Relaxed structures: amorphous Hf60Mg40 oxynitride with 16% N

A learned potential made each cell by melting and quenching, and DFT then relaxed it at 0 K.

A cell of the glass, with its volume free (Hf25Mg16N10O51), relaxed in r2SCAN+rVV10:
102
Lattice="10.839 0 0 0 10.839 0 0 0 10.839" pbc="T T T"
Hf 1.583 4.045 0.063
Hf 7.791 5.011 0.15
N 7.854 2.966 0.195
O 10.356 2.013 0.457
Hf 5.978 7.646 0.522
Mg 3.283 9.194 0.539
Hf 0.61 0.395 0.754
N 4.871 1.618 0.765
O 2.085 2.053 0.752
O 10.559 7.938 0.836
O 1.801 6.146 0.882
O 3.479 4.366 1.137
O 6.052 5.53 1.063
Mg 10.667 5.934 1.221
Hf 5.996 0.023 1.346
O 4.176 7.621 1.549
Mg 9.495 3.232 1.66
O 8.981 5.167 1.651
O 0.562 4.078 1.764
O 1.912 9.926 1.924
Hf 3.695 2.607 2.049
O 6.785 8.833 1.976
N 10.038 10.462 2.385
O 4.414 10.162 2.452
Hf 2.999 6.048 2.591
Hf 0.361 8.687 2.655
O 7.042 0.505 2.985
Mg 6.115 4.859 3.083
Hf 8.255 9.502 3.281
O 9.873 2.387 3.383
O 4.986 3.239 3.405
O 1.783 7.383 3.435
O 9.471 7.897 3.442
O 2.374 1.81 3.499
Mg 0.863 3.397 3.524
Hf 5.045 8.376 3.525
Hf 2.826 10.667 3.717
N 4.833 6.362 3.76
O 2.387 4.652 3.995
O 7.78 4.794 4.13
Hf 10.429 0.574 4.295
Mg 9.107 6.276 4.489
N 1.06 10.003 4.492
O 10.536 4.736 4.643
N 6.581 9.156 4.61
O 3.663 9.093 4.809
O 8.749 10.656 4.931
Hf 6.52 0.545 5.045
Hf 8.918 3.404 4.955
Mg 4.049 2.787 5.088
O 4.447 0.775 5.207
Mg 1.9 8.328 5.343
O 7.263 2.337 5.644
O 10.719 2.034 5.743
Hf 1.362 5.261 5.747
Mg 4.934 5.784 5.665
O 0.58 7.031 5.894
O 8.47 7.331 6.046
O 2.609 3.137 6.375
O 5.154 3.964 6.416
Hf 6.949 8.495 6.538
O 3.232 5.956 6.738
O 8.747 4.199 6.767
Mg 3.671 10.395 6.765
O 6.723 10.63 6.855
O 5.815 6.854 7.04
Mg 10.043 7.686 7.019
O 2.455 8.743 7.214
Hf 0.996 2.282 7.403
Hf 6.942 3.62 7.436
O 0.711 4.438 7.396
O 1.872 0.443 7.617
O 4.924 9.147 7.791
Hf 3.568 4.131 7.951
Hf 3.825 7.458 8.154
Mg 9.872 4.465 8.434
O 7.412 1.971 8.494
N 7.773 8.768 8.525
O 10.208 2.459 8.59
Mg 7.039 6.781 8.71
N 10.809 8.013 8.79
Hf 1.363 9.613 8.778
Hf 6.268 10.318 8.83
O 4.867 0.966 8.897
O 7.92 5.046 8.897
O 2.336 2.91 9.103
N 5.329 3.928 9.104
O 2.919 5.523 9.314
O 5.241 6.912 9.635
O 2.658 8.207 9.692
Hf 9.05 1.491 9.884
Mg 1.273 6.759 9.891
Mg 3.247 1.348 9.991
Hf 9.373 8.654 9.994
N 10.305 10.532 9.97
Hf 6.09 2.34 10.088
O 0.01 5.095 10.105
O 2.201 10.603 10.338
O 7.281 0.303 10.513
Mg 4.532 5.245 10.52
O 7.862 7.159 10.673
O 5.287 9.487 10.676

A cell of the glass, with its volume free (Hf25Mg17N10O52), relaxed in r2SCAN+rVV10:
104
Lattice="10.7625 0 0 0 10.7625 0 0 0 10.7625" pbc="T T T"
O 3.075 10.389 0.026
O 3.68 7.931 0.174
O 6.092 9.052 0.232
O 0.395 10.229 0.28
Hf 7.505 5.34 0.388
O 8.587 9.646 0.415
O 9.322 4.109 0.473
O 3.093 2.364 0.57
O 8.933 6.787 0.677
Hf 5.02 2.9 0.84
N 0.972 6.757 0.789
Hf 1.696 8.641 0.778
N 5.61 0.812 0.928
Mg 2.103 5.013 0.973
Hf 1.848 0.904 1.171
Mg 4.747 6.503 1.269
O 6.93 3.682 1.371
Hf 4.465 9.682 1.388
O 8.169 1.223 1.477
Mg 7.544 8.282 1.531
O 3.986 4.732 1.639
N 10.739 1.861 1.937
O 6.739 6.431 2.003
Hf 9.691 10.52 1.986
Hf 8.921 3.017 2.218
O 10.752 8.698 2.26
N 2.345 9.916 2.407
Hf 10.624 6.502 2.484
O 0.856 4.621 2.587
O 4.485 7.894 2.581
Hf 6.497 0.917 2.833
O 2.564 1.792 2.911
O 7.788 9.818 2.854
O 5.102 2.426 3.037
Mg 4.295 4.191 3.436
O 8.964 4.712 3.368
N 5.091 10.346 3.406
O 1.422 7.143 3.608
O 9.041 7.284 3.611
Hf 1.237 2.996 3.732
Hf 7.359 6.016 3.92
O 7.857 2.11 3.958
Hf 1.092 9.205 4.048
N 10.071 10.371 4.208
Hf 3.618 0.756 4.338
O 5.796 4.822 4.421
Hf 4.766 8.507 4.374
O 2.773 4.344 4.652
Hf 8.341 8.878 4.671
N 6.588 7.736 4.757
O 10.366 2.676 4.904
O 3.051 9.736 5.155
Hf 1.964 6.215 5.323
O 2.141 1.864 5.373
Mg 6.43 3.163 5.368
Hf 9.05 1.098 5.502
Mg 9.484 4.343 5.451
O 3.831 7.063 5.501
O 4.941 1.584 5.683
O 0.348 5.232 5.844
O 1.045 8.193 5.825
O 7.904 5.326 5.942
O 7.711 10.405 5.876
Mg 5.253 5.794 6.088
Mg 3.51 3.062 6.271
O 8.826 8.014 6.504
Mg 0.716 2.429 6.637
N 7.632 2.238 6.803
O 5.188 3.862 6.977
Mg 2.732 8.459 6.98
O 10.365 0.904 7.07
O 2.124 6.486 7.401
Mg 10.665 8.187 7.416
O 2.089 3.541 7.492
O 10.078 3.644 7.611
Hf 8.09 6.457 7.643
Mg 7.868 9.475 7.62
Hf 5.798 1.485 7.668
O 5.87 6.503 7.76
Hf 0.746 5.159 8
O 4.261 8.933 8.129
O 3.851 1.457 8.308
O 1.525 9.633 8.269
Hf 8.425 2.927 8.5
N 10 6.519 8.606
O 9.574 9.44 8.58
O 6.56 10.594 8.566
Mg 5.625 4.777 8.696
Hf 0.064 0.119 8.902
O 7.454 7.979 8.933
Mg 3.248 10.433 8.869
O 7.663 4.794 9.037
Hf 5.426 7.889 9.33
Hf 2.717 2.987 9.353
O 6.628 2.23 9.456
O 9.258 1.47 9.674
O 1.281 1.541 9.795
O 4.466 3.815 9.854
N 1.211 4.352 9.935
Mg 9.16 8.162 9.964
O 5.774 6.101 10.367
Hf 7.215 0.327 10.476
Mg 10.427 5.697 10.464
Mg 10.683 2.784 10.606

A cell of the glass, with its volume free (Hf25Mg17N10O52), relaxed in r2SCAN+rVV10:
104
Lattice="10.8552 0 0 0 10.8552 0 0 0 10.8552" pbc="T T T"
O 3.001 4.023 0.277
O 3.103 1.293 0.477
O 3.696 6.893 0.478
O 4.205 9.666 0.628
Mg 8.879 9.219 0.836
Mg 9.946 1.46 0.854
O 1.205 7.062 1.192
Mg 5.617 5.483 1.449
Mg 2.604 5.684 1.497
Mg 4.935 2.451 1.625
Hf 1.765 2.825 1.584
O 1.92 9.484 1.631
Mg 7.974 3.38 1.714
Hf 10.382 5.741 1.668
Mg 5.578 8.97 1.829
O 9.491 7.59 1.958
O 7.39 9.605 2.1
O 10.241 9.988 2.151
Hf 3.343 10.848 2.225
O 0.415 1.602 2.338
O 8.521 1.55 2.259
O 1.145 4.565 2.264
O 5.692 7.139 2.338
O 5.362 0.633 2.386
N 6.146 3.783 2.498
O 9.084 4.661 2.637
Hf 0.546 8.328 2.681
O 3.306 2.192 2.825
Hf 7.244 0.489 3.186
O 3.46 5.521 3.274
O 4.187 9.353 3.366
O 0.169 6.433 3.637
Mg 8.198 8.412 3.559
Hf 10.61 0.27 3.747
O 2.099 0.251 3.942
O 2.338 7.679 3.91
Hf 4.532 7.213 3.967
Hf 6.243 3.764 4.481
Mg 9.516 5.401 4.51
Hf 1.806 5.537 4.47
N 8.634 10.399 4.509
O 6.494 8.076 4.581
O 0.402 9.304 4.583
O 1.734 3.496 4.805
Hf 3.047 2.015 4.863
O 7.003 1.777 5.015
O 5.484 5.645 4.987
Hf 2.637 9.363 4.986
O 8.901 7.222 5.073
O 10.148 1.672 5.212
O 7.914 4.596 5.394
N 4.655 3.024 5.686
Hf 7.135 6.604 5.841
O 3.977 0.275 5.916
O 0.036 4.95 5.9
N 4.188 8.289 5.875
Mg 5.902 9.239 6.011
Hf 8.565 0.717 6.127
Mg 10.072 8.499 6.168
O 1.776 1.577 6.42
Hf 0.311 2.991 6.445
N 2.622 6.082 6.356
Mg 4.367 4.849 6.776
Hf 5.405 1.524 6.908
O 1.855 9.276 6.889
O 6.737 10.744 6.912
Mg 7.847 3.909 7.32
O 6.318 5.219 7.411
N 7.035 7.916 7.412
N 9.402 10.15 7.497
O 9.425 2.694 7.589
Hf 1.055 5.847 7.614
O 10.52 7.246 7.641
Hf 3.39 7.839 7.645
Hf 2.565 0.17 7.719
O 6.735 2.456 8.151
N 0.926 3.877 8.305
N 4.019 1.432 8.501
Hf 7.688 9.449 8.477
O 3.808 4.114 8.599
O 8.529 5.133 8.74
O 4.846 6.994 8.686
N 1.211 0.928 8.981
Hf 6.834 6.394 8.974
O 2.139 6.837 9.092
O 3.356 9.517 9.069
Hf 10.641 10.424 9.147
Hf 2.356 2.821 9.413
Mg 5.518 3.457 9.406
Hf 9.948 3.809 9.48
Mg 10.071 7.248 9.55
O 6.469 10.559 9.64
Mg 3.842 5.685 9.813
Mg 7.49 1.449 9.95
O 8.228 8.037 9.916
O 0.422 8.805 10.075
Hf 4.628 0.328 10.162
O 9.173 0.083 10.407
O 5.915 5.186 10.374
O 10.329 5.522 10.526
O 5.727 2.005 10.736
O 8.695 2.829 10.738
O 0.556 2.805 10.779
Hf 2.467 8.363 10.817

A cell of the glass, with its volume free (Hf25Mg17N10O52), relaxed in r2SCAN+rVV10:
104
Lattice="10.8374 0 0 0 10.8374 0 0 0 10.8374" pbc="T T T"
Mg 8.01 1.632 0.003
O 1.77 6.198 0.131
O 4.452 3.096 0.508
O 4.502 6.206 0.495
O 0.685 9.019 0.456
O 1.938 3.33 0.83
Mg 3.171 4.852 0.8
N 1.339 0.716 0.862
Mg 3.368 7.742 1.044
Hf 0.293 7.114 1.15
O 6.89 8.524 1.103
O 8.994 10.605 1.241
O 3.335 9.814 1.303
O 7.96 5.274 1.447
Hf 3.415 1.545 1.463
Mg 6.793 3.603 1.472
Hf 6.151 6.726 1.537
O 10.239 2.871 1.61
O 7.727 1.997 1.914
Hf 1.39 9.947 2.254
O 4.957 0.777 2.408
O 10.765 5.427 2.395
O 5.67 4.747 2.522
O 1.729 7.884 2.469
Mg 8.143 9.037 2.49
Hf 9.59 1.184 2.651
Hf 1.062 3.82 2.747
O 2.823 5.028 2.756
N 4.658 7.649 2.796
O 9.729 7.741 2.81
Hf 8.863 5.861 3.111
Hf 4.577 9.684 3.128
Mg 6.656 1.086 3.263
O 2.927 2.537 3.287
O 7.249 7.072 3.426
O 10.633 10.227 3.537
O 0.446 2.001 3.721
Mg 2.87 6.761 3.693
O 6.669 9.909 3.713
O 2.698 10.196 3.752
Hf 4.429 4.06 3.877
N 8.557 1.15 4.423
Mg 0.055 8.346 4.392
N 5.888 2.557 4.702
N 8.422 4.691 4.746
Hf 5.641 7.328 4.713
O 1.171 4.343 4.8
O 1.749 7.464 5.122
O 4.545 8.95 5.143
Hf 1.78 2.405 5.181
N 4.533 5.692 5.155
Hf 7.839 2.801 5.334
Mg 10.257 0.272 5.414
Mg 7.411 10.305 5.509
Mg 2.654 9.416 5.619
O 3.53 3.333 5.757
O 9.941 7.223 5.768
O 2.879 0.815 5.928
Hf 4.76 1.557 6.15
Hf 0.932 6.061 6.331
O 0.782 9.816 6.251
Hf 8.613 5.927 6.394
O 6.953 7.239 6.362
O 0.351 1.79 6.545
O 9.031 10.056 6.583
N 6.118 0.215 6.891
O 10.244 4.742 6.985
Hf 4.258 4.815 7.049
N 8.319 2.495 7.342
O 2.308 5.136 7.386
Mg 1.625 0.458 7.496
Hf 10.473 8.936 7.747
Hf 10.178 2.983 7.932
N 4.755 2.462 8.01
O 6.069 4.873 8.016
O 4.332 6.767 7.958
N 0.872 7.288 8.022
Mg 8.255 0.31 8.119
O 3.272 10.392 8.241
Hf 6.308 7.038 8.342
O 8.35 6.228 8.362
Mg 6.716 3.01 8.457
Hf 5.263 10.699 8.666
O 1.495 2.274 8.933
O 0.706 10.246 8.922
O 6.058 8.895 9.025
Hf 2.496 6.589 9.057
O 9.029 9.437 9.163
O 3.543 4.658 9.448
Hf 3.418 2.662 9.463
O 6.924 0.528 9.694
O 9.707 1.39 9.716
O 10.125 4.009 9.734
O 3.118 8.275 9.978
Mg 5.421 4.827 10.111
Hf 2.381 10.076 10.123
Hf 8.601 5.355 10.193
O 6.716 6.329 10.249
O 3.83 0.804 10.335
O 7.181 3.573 10.318
Mg 7.47 9.42 10.365
Mg 10.213 10.308 10.487
Hf 0.371 2.382 10.767
O 9.582 6.888 10.827

A cell of the glass, with its volume free (Hf25Mg16N10O51), relaxed in r2SCAN+rVV10:
102
Lattice="10.7123 0 0 0 10.7123 0 0 0 10.7123" pbc="T T T"
Hf 8.15 3.982 0.008
Mg 6.99 0.037 0.121
O 1.192 6.64 0.058
O 7.187 2.02 0.363
N 6.19 4.655 0.371
Mg 9.969 1.796 0.636
Hf 0.987 4.454 0.596
Hf 9.843 7.358 0.586
N 1.209 2.434 0.689
N 9.641 5.281 0.838
O 4.119 1.271 0.903
Hf 2.934 7.115 1
O 5.484 9.583 0.985
Hf 1.117 10.428 1.043
O 2.884 9.21 1.164
O 2.942 4.846 1.35
N 0.146 8.757 1.626
O 5.127 6.834 1.67
N 8.161 7.875 1.748
Mg 2.753 2.308 1.87
O 9.018 2.967 1.978
O 7.545 10.597 2.071
O 10.299 0.578 2.24
O 5.535 2.936 2.334
Hf 4.141 10.497 2.364
Mg 7.331 1.871 2.463
Hf 5.863 5.001 2.456
Hf 6.297 8.316 2.548
Hf 9.221 9.59 2.597
O 2.258 0.449 2.706
O 0.708 4.682 2.803
Hf 9.37 4.861 2.873
O 2.631 6.872 3.057
O 7.462 4.385 3.519
Hf 2.604 4.857 3.508
O 4.353 8.873 3.545
Mg 9.98 1.996 3.614
O 2.869 2.836 3.762
O 6.415 6.703 3.863
O 4.595 4.762 4.019
O 4.563 0.716 4.114
Mg 4.877 2.697 4.219
O 9.427 6.38 4.275
N 8.056 1.58 4.476
O 6.816 9.132 4.466
O 9.801 3.847 4.645
O 9.339 9.24 4.582
Hf 2.413 1.01 4.748
Hf 2.793 7.884 4.791
O 0.508 1.297 4.913
Hf 7.891 7.327 5.134
O 0.91 7.468 5.306
Mg 4.965 9.762 5.336
Hf 7.833 3.414 5.403
O 2.325 5.31 5.451
Mg 5.291 5.787 5.522
N 2.343 9.781 5.517
Hf 7.938 10.585 5.539
Hf 0.193 5.572 5.586
Mg 0.218 9.244 5.764
O 4.425 7.568 5.922
O 5.878 2.921 5.971
O 7.218 5.592 6.181
O 6.213 0.116 6.649
O 3.38 1.352 6.584
Mg 10.502 1.842 6.598
O 0.802 3.783 6.776
O 7.904 8.414 6.842
O 9.435 0.085 6.855
O 8.91 3.007 7.032
O 4.549 5.212 7.344
N 10.076 6.064 7.31
Hf 5.17 1.765 7.591
Hf 2.605 4.451 7.639
Hf 2.313 10.375 7.591
O 0.707 9.068 7.771
O 0.952 1.124 7.964
Mg 6.424 4.905 8.026
O 2.368 6.408 8.017
Mg 6.49 9.31 8.001
N 4.165 9.384 8.011
Mg 8.341 6.915 8.149
Hf 4.214 7.259 8.066
Hf 10.011 4.19 8.239
Mg 0.667 7.203 8.501
O 6.278 7.028 8.607
O 6.166 3.09 8.749
Hf 9.707 9.982 8.721
O 3.546 2.9 8.778
O 8.221 5.084 9.007
O 1.203 4.267 9.232
O 7.802 9.959 9.273
O 5.362 0.69 9.434
O 9.645 7.952 9.39
Mg 1.813 2.017 9.498
O 9.568 2.921 9.794
O 2.313 10.641 9.798
N 4.025 7.597 10.079
Hf 4.091 9.769 10.082
O 10.339 0.122 10.353
Mg 5.816 6.628 10.518
Hf 5.357 2.68 10.626

A cell of the glass, with its volume free (Hf25Mg17N10O52), relaxed in r2SCAN+rVV10:
104
Lattice="10.7637 0 0 0 10.7637 0 0 0 10.7637" pbc="T T T"
O 1.783 6.327 0.031
O 3.342 3.775 0.06
O 5.534 2.156 0.231
O 4.554 6.865 0.31
O 8.139 0.282 0.65
N 9.872 2.806 0.774
O 2.756 8.826 0.835
N 0.326 0.142 0.882
Mg 3.435 5.375 1.106
O 10.384 8.198 1.181
O 5.273 10.003 1.158
O 2.679 1.197 1.254
Mg 9.721 4.803 1.503
Mg 4.04 2.569 1.61
Hf 7.198 9.393 1.556
Hf 0.635 1.972 1.931
Hf 1.217 7.147 1.91
Mg 6.454 4.57 2.062
Mg 8.308 1.609 2.152
Hf 4.24 8.203 2.162
O 4.498 4.258 2.357
O 6.194 7.924 2.541
Hf 10.353 9.797 2.507
O 0.373 5.527 2.607
O 8.25 5.337 2.7
Mg 3.241 0.239 2.827
N 3.101 6.616 2.773
O 7.121 2.916 3.006
O 8.514 8.813 3.075
N 10.061 1.216 3.18
O 1.811 3.029 3.33
O 0.996 8.6 3.315
O 7.212 0.297 3.452
O 4.326 1.676 3.524
O 5.943 5.727 3.75
O 3.697 9.367 3.705
Hf 7.511 6.917 3.879
Hf 4.085 5.287 4.086
Mg 8.415 3.88 4.19
Mg 0.782 4.486 4.184
O 1.882 0.569 4.253
Hf 6.139 1.882 4.471
O 10.109 9.96 4.593
O 9.293 6.716 4.881
Mg 10.616 8.125 4.913
Hf 2.966 2.475 5.015
O 10.113 3.435 5.028
Hf 8.054 10 5.014
Hf 0.013 1.147 5.122
O 2.375 4.707 5.332
O 6.8 8.431 5.278
N 4.786 3.527 5.485
Hf 2.664 9.776 5.477
N 7.542 2.853 5.801
O 7.072 5.99 5.92
O 6.475 0.399 5.976
O 4.133 6.384 5.953
O 1.39 8.254 6.096
O 9.126 0.69 6.232
O 3.535 0.865 6.215
O 1.212 2.462 6.376
Mg 1.925 6.444 6.353
O 4.293 9.146 6.478
O 9.194 8.71 6.615
Hf 6.403 4.219 6.694
Hf 5.522 7.585 6.707
O 1.097 10.69 6.698
N 0.029 5.679 6.947
Hf 8.864 6.646 6.913
Hf 10.269 3.744 7.092
Mg 3.563 4.725 7.188
Mg 4.93 0.025 7.336
Hf 7.683 1.455 7.398
Mg 2.297 1.305 7.732
O 8.443 4.737 7.821
Hf 0.131 9.306 7.793
O 7.178 7.41 8.048
O 6.224 2.673 8.214
O 3.356 3.116 8.298
O 5.286 5.193 8.29
O 2.443 6.187 8.277
O 6.681 10.687 8.565
O 9.068 2.314 8.661
O 9.919 7.502 8.721
O 4.807 7.837 8.689
Mg 7.932 9.12 8.783
O 0.445 3.969 8.918
O 9.522 10.276 8.92
Hf 0.479 5.94 9.075
N 1.625 8.979 9.139
N 3.833 0.3 9.261
O 1.096 1.296 9.382
Hf 4.971 3.548 9.57
Mg 1.947 3.083 9.691
Mg 8.642 4.035 9.747
Hf 3.038 7.638 9.662
Hf 6.186 6.727 9.824
Hf 5.528 0.334 10.232
Hf 9.851 1.054 10.223
O 9.675 5.589 10.495
Hf 2.112 10.561 10.467
O 6.575 4.803 10.608
Mg 9.263 7.476 10.622
N 7.397 8.209 10.652
